Relaxed structures: Au4Al with Ni on 6 of 16 Au sites

The cell and atoms relaxed within their starting symmetry. The learned potential PET-MAD chose the sites of any additives.

The crystal (Al4Au10Ni6), relaxed in r2SCAN:
{"group": "P2_1", "cell": {"a": 6.577, "b": 6.707, "c": 6.616, "beta": 91.08}, "sites": [["Al", "2a", 0.1945, 0.8169, 0.0632], ["Al", "2a", 0.3174, 0.1819, 0.5794], ["Au", "2a", 0.041, 0.8774, 0.4613], ["Au", "2a", 0.1367, 0.1961, 0.2018], ["Au", "2a", 0.2251, 0.4465, 0.887], ["Au", "2a", 0.3011, 0.5602, 0.361], ["Au", "2a", 0.3857, 0.7956, 0.7224], ["Ni", "2a", 0.0669, 0.0689, 0.8225], ["Ni", "2a", 0.4356, 0.9387, 0.3183], ["Ni", "2a", 0.4428, 0.1179, 0.952]]}
